Relaxed surfaces of Sn2Sb2Te5 (P-3m1)

Miller indices refer to the conventional cell with roughly a = 4.4 Å, c = 17.9 Å. A slab's termination, or an adsorbate's site, needn't be the most stable one. Unless it was free, the lattice is the bulk crystal's, which may come from another functional.

A (12-31) slab (24 Sb, 24 Sn and 60 Te atoms), relaxed in r2SCAN+rVV10:
108
Lattice="11.5587 0 0 -4.1281 17.6448 0 0 0 32.5682" pbc="T T F"
Te 0.614 10.121 7.417
Te 5.807 13.894 7.701
Sb 2.89 11.756 7.766
Sn -3.44 15.843 8.106
Te 3.377 0.227 8.244
Te 8.148 10.35 8.644
Sn 5.789 2.172 8.823
Te 1.607 13.949 9.032
Te 8.32 4.086 9.088
Sb -1.001 11.742 9.072
Sn 4.128 15.713 9.289
Te 10.716 0.261 9.568
Sn 1.71 1.968 9.892
Sb -0.516 6.18 9.884
Sb 6.582 12.311 10.044
Te 1.83 7.772 10.09
Te 4.121 10.588 10.074
Te 4.238 4.1 10.394
Te -2.526 14.398 10.507
Sn -0.09 16.352 10.686
Sb 6.837 5.751 10.882
Te 6.639 0.536 11.159
Sn 9.143 2.429 11.4
Te 9.214 7.741 11.4
Te -0.064 10.684 11.62
Sb 2.353 12.506 11.766
Te 4.85 14.501 11.901
Te 0.114 4.309 11.952
Sn 7.343 16.334 12.174
Sb 2.615 6.429 12.447
Te 2.444 0.632 12.464
Sn 4.937 2.478 12.834
Te 5.065 7.926 12.794
Te 7.405 10.881 12.876
Sb -1.772 12.557 13.202
Te 7.509 4.33 13.324
Te 0.782 14.622 13.328
Sn 3.262 16.441 13.691
Sb 10.046 6.289 13.835
Te 9.9 0.728 14.104
Te 3.252 11.057 14.242
Te 0.905 8 14.258
Sb 5.783 12.608 14.545
Sn 0.865 2.582 14.61
Te -3.39 14.76 14.793
Te 3.391 4.391 14.906
Sb 5.814 6.459 15.178
Sn -0.914 16.498 15.215
Te 8.321 8.117 15.521
Te 5.761 0.843 15.568
Te -0.861 11.187 15.637
Sb 1.596 12.957 15.882
Sn 8.281 2.581 16.009
Te -0.76 4.495 16.318
Te 4.063 14.888 16.25
Sn 6.581 16.802 16.559
Sb 1.706 6.427 16.687
Te 4.163 8.196 16.931
Te 1.669 0.895 17
Te 6.541 11.266 17.047
Sn 4.217 2.885 17.354
Sb -2.512 12.924 17.39
Te -0.088 14.992 17.662
Te 6.693 4.623 17.775
Sb 9.078 6.775 18.023
Sn 2.437 16.801 17.958
Te 0.05 8.326 18.326
Te 2.397 11.383 18.31
Te 9.09 1.011 18.465
Sb 4.815 13.094 18.734
Sn 0.04 2.942 18.878
Te 2.521 4.761 19.24
Te 7.353 15.053 19.244
Sb 5.075 6.827 19.367
Te 7.456 8.503 19.692
Sn -1.634 16.905 19.734
Te -1.763 11.457 19.774
Te 4.987 1.107 20.104
Sb 0.687 12.954 20.122
Sn 7.518 3.05 20.394
Te 3.188 15.074 20.616
Te 10.011 4.882 20.667
Sb 0.95 6.878 20.802
Te 3.367 8.7 20.948
Te 5.647 11.642 21.169
Sn 5.718 16.954 21.168
Te 0.791 1.203 21.409
Sb 8.025 13.633 21.686
Sn 3.392 3.032 21.882
Te 5.828 4.986 22.061
Te -0.936 15.283 22.175
Sb 8.279 7.072 22.524
Te -0.818 8.795 22.494
Te 1.473 11.611 22.478
Sb 3.819 13.203 22.684
Sn 1.592 17.415 22.676
Te 8.274 1.478 23
Sn -0.825 3.67 23.279
Te 1.696 5.434 23.536
Sb 4.304 7.642 23.496
Te 6.541 15.297 23.48
Sn -2.487 17.212 23.746
Te 6.713 9.033 23.924
Te 4.053 1.512 24.324
Sn 6.743 3.54 24.463
Sb 0.413 7.627 24.803
Te 9.054 5.489 24.868
Te 2.689 9.262 25.151

A (12-31) slab (32 Sb, 32 Sn and 80 Te atoms), relaxed in r2SCAN+rVV10:
144
Lattice="18.1213 0 0 5.2663 22.5096 0 0 0 25.6826" pbc="T T F"
Te 18.002 0.022 7.054
Te 14.06 15.622 7.447
Te 11.459 4.348 7.489
Sn 6.359 19.864 7.484
Sn 4.043 8.303 7.668
Sb 12.59 1.769 7.834
Te 5.132 5.652 7.809
Te 16.578 9.758 7.759
Sb 15.14 13.048 7.797
Te 7.735 16.714 7.764
Te 19.181 21.014 7.767
Sn 17.815 7.076 8.184
Sn 20.428 18.373 8.197
Sb 6.588 2.309 8.504
Te 1.04 3.991 8.478
Sb 9.133 13.626 8.506
Te 3.674 15.198 8.469
Te 12.854 22.269 8.65
Sn 1.957 1.12 8.747
Te 12.534 8.177 8.673
Te 10.143 10.98 8.72
Te 15.184 19.469 8.67
Sn 4.886 12.47 8.941
Te 14.999 2.553 9.086
Sb 13.424 5.539 9.107
Te 17.572 13.8 9.071
Sb 16.034 16.811 9.097
Te 8.677 20.714 9.079
Te 6.163 9.448 9.31
Sn 21.388 22.243 9.349
Sn 18.696 10.998 9.371
Sb 9.649 17.835 9.503
Sb 7.24 6.551 9.722
Te 2.024 7.963 9.869
Te 4.616 19.255 9.863
Te 11.124 15 10.009
Sn 5.911 16.392 10.045
Te 11.098 0.915 10.124
Te 8.548 3.766 10.053
Sn 3.284 5.035 10.141
Sb 14.758 9.339 10.097
Te 13.685 12.156 10.101
Sb 17.394 20.616 10.117
Te 4.664 2.207 10.647
Te 16.251 6.512 10.608
Te 7.164 13.436 10.62
Te 18.871 17.745 10.613
Sn 17.542 3.671 10.884
Sn 20.168 14.96 10.87
Sb 8.826 10.518 11.172
Sb 11.432 21.775 11.154
Te 0.543 0.744 11.343
Te 3.266 12.002 11.325
Te 12.335 19.064 11.417
Te 9.688 7.79 11.486
Te 12.073 4.895 11.632
Te 14.702 16.152 11.584
Sn 7.173 20.448 11.678
Sn 4.522 9.163 11.773
Sb 15.874 13.349 11.816
Sb 13.255 2.049 11.95
Te 17.321 10.478 11.959
Te 8.293 17.487 12.014
Te 5.699 6.217 12.093
Te 19.855 21.714 12.17
Sb 7.029 3.192 12.459
Sn 18.538 7.554 12.451
Sb 9.762 14.508 12.49
Sn 21.099 18.947 12.52
Te 8.152 0.52 12.825
Te 1.588 4.716 12.844
Te 13.137 8.895 12.774
Te 4.205 15.975 12.839
Te 10.777 11.796 12.908
Te 15.763 20.17 12.858
Sn 2.815 1.744 13.163
Sb 14.152 6.182 13.193
Sn 5.376 13.136 13.232
Sb 16.885 17.498 13.223
Te 9.326 21.486 13.512
Te 18.215 14.473 13.59
Te 15.621 3.204 13.669
Te 6.593 10.212 13.723
Sb 10.659 18.642 13.733
Sb 8.04 7.342 13.867
Sn 19.392 11.528 13.909
Sn 16.742 0.243 14.005
Te 9.212 4.539 14.099
Te 11.842 15.795 14.051
Te 14.227 12.9 14.196
Te 11.579 1.626 14.265
Te 5.249 19.946 14.339
Te 2.527 8.689 14.358
Sb 15.088 10.173 14.511
Sb 17.749 21.426 14.528
Sn 3.746 5.73 14.812
Sn 6.372 17.019 14.799
Te 19.251 18.484 15.036
Te 5.044 2.946 15.07
Te 16.75 7.254 15.062
Te 7.663 14.179 15.075
Sn 20.631 15.655 15.542
Sb 6.52 0.075 15.566
Sn 18.003 4.299 15.638
Te 10.229 8.535 15.581
Sb 9.157 11.352 15.586
Te 15.367 16.925 15.63
Te 12.816 19.776 15.558
Te 12.79 5.69 15.673
Te 1.177 1.435 15.82
Te 3.769 12.727 15.813
Sb 16.674 14.14 15.96
Sb 14.265 2.856 16.18
Sn 5.219 9.693 16.311
Sn 7.793 20.957 16.334
Te 17.751 11.242 16.372
Sb 7.881 3.879 16.586
Te 6.343 6.891 16.612
Sb 10.49 15.152 16.575
Te 8.915 18.137 16.597
Te 20.504 22.486 16.604
Sn 19.028 8.22 16.742
Sn 21.958 19.57 16.936
Te 8.73 1.221 17.013
Te 13.771 9.711 16.963
Te 11.38 12.513 17.009
Te 16.326 20.931 17.033
Te 2.119 5.492 17.213
Sb 14.781 7.065 17.176
Te 4.753 16.699 17.204
Sb 17.327 18.382 17.179
Sn 3.486 2.317 17.485
Sn 6.099 13.614 17.499
Sb 11.324 18.922 17.848
Te 16.18 3.977 17.919
Sb 8.774 7.643 17.886
Te 7.336 10.933 17.923
Te 18.782 15.039 17.873
Te 9.999 22.186 17.916
Sn 19.871 12.388 18.014
Sn 17.556 0.827 18.199
Te 9.854 5.069 18.236
Te 12.455 16.343 18.194
Te 5.912 20.668 18.629

A (01-12) slab (12 Sb, 12 Sn and 30 Te atoms), relaxed in r2SCAN+rVV10 with the first 20 atoms held:
54
Lattice="8.7376 0 0 0 19.1456 0 0 0 24.7063" pbc="T T F"
Te 2.184 1.495 10.615
Te 6.553 1.495 10.615
Sn 0 3.732 11.026
Sn 4.369 3.732 11.026
Te 2.184 5.931 11.453
Te 6.553 5.931 11.453
Sb 0 8.235 11.834
Sb 4.369 8.235 11.834
Te 2.184 10.24 12.345
Te 6.553 10.24 12.345
Te 0 13.392 12.361
Te 4.369 13.392 12.361
Sb 2.184 15.397 12.872
Sb 6.553 15.397 12.872
Te 0 17.701 13.253
Te 4.369 17.701 13.253
Sn 2.184 0.754 13.68
Sn 6.553 0.754 13.68
Te 0 2.991 14.091
Te 4.369 2.991 14.091
Te 0 18.959 7.233
Sn 6.791 1.951 7.715
Sn 2.105 2.052 7.715
Te 0.047 4.138 7.944
Te 4.351 4.387 8.069
Sb 2.433 6.465 8.63
Sb 6.605 6.872 8.627
Te 4.403 8.694 8.795
Te 8.699 8.752 8.928
Te 2.186 11.843 8.894
Te 6.535 11.848 8.916
Sb 0.001 13.612 9.472
Sb 4.369 13.663 9.481
Te 2.182 16.188 9.854
Te 6.564 16.164 9.961
Sn 0.023 18.298 10.039
Sn 4.348 18.091 10.209
Sn 6.574 5.54 14.498
Sn 2.161 5.334 14.667
Te 4.358 7.468 14.745
Te 0.002 7.443 14.853
Sb 2.184 10.02 15.234
Sb 6.553 9.969 15.225
Te 4.387 11.783 15.79
Te 8.736 11.789 15.812
Te 2.223 14.88 15.778
Te 6.519 14.937 15.912
Sb 4.317 16.76 16.08
Sb 8.489 17.166 16.077
Te 6.571 0.099 16.637
Te 2.137 0.348 16.762
Sn 0.079 2.434 16.992
Sn 4.131 2.535 16.991
Te 2.185 4.673 17.473
